Relaxed surfaces of YInO3 (P63cm)

Miller indices refer to the conventional cell with roughly a = 6.3 Å, c = 12.2 Å. A slab's termination, or an adsorbate's site, needn't be the most stable one. Unless it was free, the lattice is the bulk crystal's, which may come from another functional.

A (11-20) slab with CO added as an adsorbate (CIn18O55Y18), relaxed in r2SCAN with the first 54 atoms held:
92
Lattice="10.892 0 0 0 12.2696 0 0 0 24.0295" pbc="T T F"
O 0 1.337 6.476
O 3.502 5.229 6.611
O 7.39 5.229 6.611
O 3.743 1.206 6.666
O 7.149 1.206 6.666
In 3.629 3.223 6.768
In 7.263 3.223 6.768
In 0 3.35 6.759
O 0 5.352 6.758
O 1.82 8.819 7.548
O 9.072 8.819 7.548
O 5.446 9.975 7.591
Y 5.446 0.001 7.679
Y 1.781 0.531 7.707
Y 9.111 0.531 7.707
Y 1.845 6.472 7.696
Y 9.047 6.472 7.696
O 1.808 2.962 7.819
O 9.084 2.962 7.819
O 5.446 3.554 7.828
Y 5.446 5.912 7.751
In 0 9.355 8.414
In 3.625 9.388 8.43
In 7.267 9.388 8.43
O 0 11.498 8.36
O 3.848 7.233 8.555
O 7.044 7.233 8.555
O 3.397 11.518 8.71
O 7.495 11.518 8.71
O 0 7.202 8.862
O 5.446 1.138 9.58
O 1.983 5.347 9.666
O 8.909 5.347 9.666
O 1.649 1.17 9.834
O 9.243 1.17 9.834
In 5.446 3.233 9.927
In 1.813 3.275 9.915
In 9.078 3.275 9.915
O 5.446 5.316 9.949
O 3.622 9.034 10.606
O 7.27 9.034 10.606
O 0 9.803 10.59
Y 3.624 0.387 10.772
Y 7.268 0.387 10.772
Y 0 6.058 10.773
Y 3.624 6.522 10.757
Y 7.268 6.522 10.757
Y 0 12.193 10.757
O 3.622 2.899 10.923
O 7.27 2.899 10.923
O 0 3.668 10.94
O 5.446 11.451 11.58
O 1.649 7.305 11.696
O 9.243 7.305 11.696
In 5.446 9.365 11.604
In 1.789 9.403 11.675
In 9.102 9.404 11.673
O 1.983 11.472 11.885
O 8.909 11.473 11.884
O 5.446 7.265 11.95
O 0 1.118 12.614
O 3.39 5.382 12.805
O 7.503 5.383 12.807
O 3.866 1.11 12.973
O 7.026 1.11 12.973
In 0 3.242 13.097
In 3.641 3.251 13.091
In 7.252 3.251 13.091
O 0.001 5.392 13.115
O 5.447 9.666 13.716
Y 1.834 0.394 13.825
Y 9.058 0.394 13.824
Y 1.816 6.602 13.789
Y 9.077 6.604 13.79
O 1.645 9.017 13.804
O 9.246 9.017 13.801
Y 5.446 12.028 13.773
O 5.446 3.868 13.929
Y 5.446 6.155 13.855
O 1.823 2.731 13.963
O 9.069 2.731 13.963
In 3.567 9.347 14.725
In 7.324 9.347 14.726
O 3.728 7.334 14.827
O 7.164 7.334 14.826
O 0 11.696 14.761
O 3.464 11.349 14.862
O 7.429 11.349 14.863
In 10.889 9.721 15.084
O 0.001 6.917 15.372
C 0.01 7.853 16.302
O 0.03 7.698 17.49

A (11-20) slab with CO added as an adsorbate (CIn18O55Y18), relaxed in r2SCAN with the first 54 atoms held:
92
Lattice="10.892 0 0 0 12.2696 0 0 0 24.0295" pbc="T T F"
O 0 1.337 6.476
O 3.502 5.229 6.611
O 7.39 5.229 6.611
O 3.743 1.206 6.666
O 7.149 1.206 6.666
In 3.629 3.223 6.768
In 7.263 3.223 6.768
In 0 3.35 6.759
O 0 5.352 6.758
O 1.82 8.819 7.548
O 9.072 8.819 7.548
O 5.446 9.975 7.591
Y 5.446 0.001 7.679
Y 1.781 0.531 7.707
Y 9.111 0.531 7.707
Y 1.845 6.472 7.696
Y 9.047 6.472 7.696
O 1.808 2.962 7.819
O 9.084 2.962 7.819
O 5.446 3.554 7.828
Y 5.446 5.912 7.751
In 0 9.355 8.414
In 3.625 9.388 8.43
In 7.267 9.388 8.43
O 0 11.498 8.36
O 3.848 7.233 8.555
O 7.044 7.233 8.555
O 3.397 11.518 8.71
O 7.495 11.518 8.71
O 0 7.202 8.862
O 5.446 1.138 9.58
O 1.983 5.347 9.666
O 8.909 5.347 9.666
O 1.649 1.17 9.834
O 9.243 1.17 9.834
In 5.446 3.233 9.927
In 1.813 3.275 9.915
In 9.078 3.275 9.915
O 5.446 5.316 9.949
O 3.622 9.034 10.606
O 7.27 9.034 10.606
O 0 9.803 10.59
Y 3.624 0.387 10.772
Y 7.268 0.387 10.772
Y 0 6.058 10.773
Y 3.624 6.522 10.757
Y 7.268 6.522 10.757
Y 0 12.193 10.757
O 3.622 2.899 10.923
O 7.27 2.899 10.923
O 0 3.668 10.94
O 5.446 11.451 11.58
O 1.649 7.305 11.696
O 9.243 7.305 11.696
In 1.813 9.41 11.613
In 5.447 9.367 11.601
In 9.08 9.402 11.621
O 5.443 7.274 11.949
O 1.981 11.484 11.864
O 8.909 11.477 11.866
O 10.886 1.071 12.669
O 3.399 5.381 12.821
O 7.484 5.381 12.812
O 3.849 1.099 12.975
O 7.048 1.101 12.976
In 0.003 3.22 13.111
In 3.625 3.253 13.102
In 7.266 3.255 13.097
O 0.012 5.36 13.164
O 1.807 9.099 13.709
O 9.083 9.094 13.721
O 5.444 9.692 13.7
Y 1.844 0.336 13.835
Y 9.047 0.33 13.835
Y 5.444 6.136 13.848
Y 9.106 6.645 13.848
Y 1.782 6.667 13.819
Y 5.446 12.048 13.777
O 5.447 3.836 13.948
O 1.819 2.682 13.985
O 9.073 2.695 14.001
In 3.628 9.358 14.76
In 7.26 9.359 14.76
In 0 9.482 14.771
O 0 11.487 14.772
O 3.741 7.342 14.862
O 7.135 7.345 14.868
O 3.502 11.365 14.919
O 7.388 11.366 14.92
O 0.008 7.47 15.064
C 9.057 4.832 15.932
O 9.096 4.234 16.884
